Relaxed structures: Mg4Ag2Au4InHg

In Mg4Ag2Au4InHg, every Hg atom was replaced by Ga or Pb. Each began in the structure of Mg4Ag2Au4InHg, and the atoms and the lattice relaxed within its symmetry.

Mg4Ag2Au4InGa (P2/m), relaxed in PBEsol:
{"group": "P2/m", "cell": {"a": 5.641, "b": 4.542, "c": 8.208, "beta": 90.98}, "sites": [["Ag", "1a", 0, 0, 0], ["Ag", "1f", 0, 0.5, 0.5], ["Au", "2m", 0.2881, 0, 0.6657], ["Au", "2n", 0.3141, 0.5, 0.1503], ["Ga", "1d", 0.5, 0, 0], ["In", "1h", 0.5, 0.5, 0.5], ["Mg", "2m", 0.1996, 0, 0.3267], ["Mg", "2n", 0.1778, 0.5, 0.8309]]}

Mg4Ag2Au4InGa (P2/m), relaxed in HSE06:
{"group": "P2/m", "cell": {"a": 5.707, "b": 4.581, "c": 8.27, "beta": 90.68}, "sites": [["Ag", "1a", 0, 0, 0], ["Ag", "1f", 0, 0.5, 0.5], ["Au", "2m", 0.2885, 0, 0.665], ["Au", "2n", 0.3136, 0.5, 0.1506], ["Ga", "1d", 0.5, 0, 0], ["In", "1h", 0.5, 0.5, 0.5], ["Mg", "2m", 0.1991, 0, 0.3264], ["Mg", "2n", 0.1796, 0.5, 0.8311]]}

Mg4Ag2Au4InPb (P2/m), relaxed in PBEsol:
{"group": "P2/m", "cell": {"a": 5.822, "b": 4.668, "c": 8.235, "beta": 90.8}, "sites": [["Ag", "1a", 0, 0, 0], ["Ag", "1f", 0, 0.5, 0.5], ["Au", "2m", 0.2913, 0, 0.6557], ["Au", "2n", 0.2707, 0.5, 0.1738], ["In", "1h", 0.5, 0.5, 0.5], ["Mg", "2m", 0.1826, 0, 0.3335], ["Mg", "2n", 0.1997, 0.5, 0.8315], ["Pb", "1d", 0.5, 0, 0]]}

Mg4Ag2Au4InPb (P2/m), relaxed in HSE06:
{"group": "P2/m", "cell": {"a": 5.862, "b": 4.735, "c": 8.287, "beta": 90.29}, "sites": [["Ag", "1a", 0, 0, 0], ["Ag", "1f", 0, 0.5, 0.5], ["Au", "2m", 0.2891, 0, 0.6576], ["Au", "2n", 0.2732, 0.5, 0.1753], ["In", "1h", 0.5, 0.5, 0.5], ["Mg", "2m", 0.1855, 0, 0.3346], ["Mg", "2n", 0.1986, 0.5, 0.8322], ["Pb", "1d", 0.5, 0, 0]]}
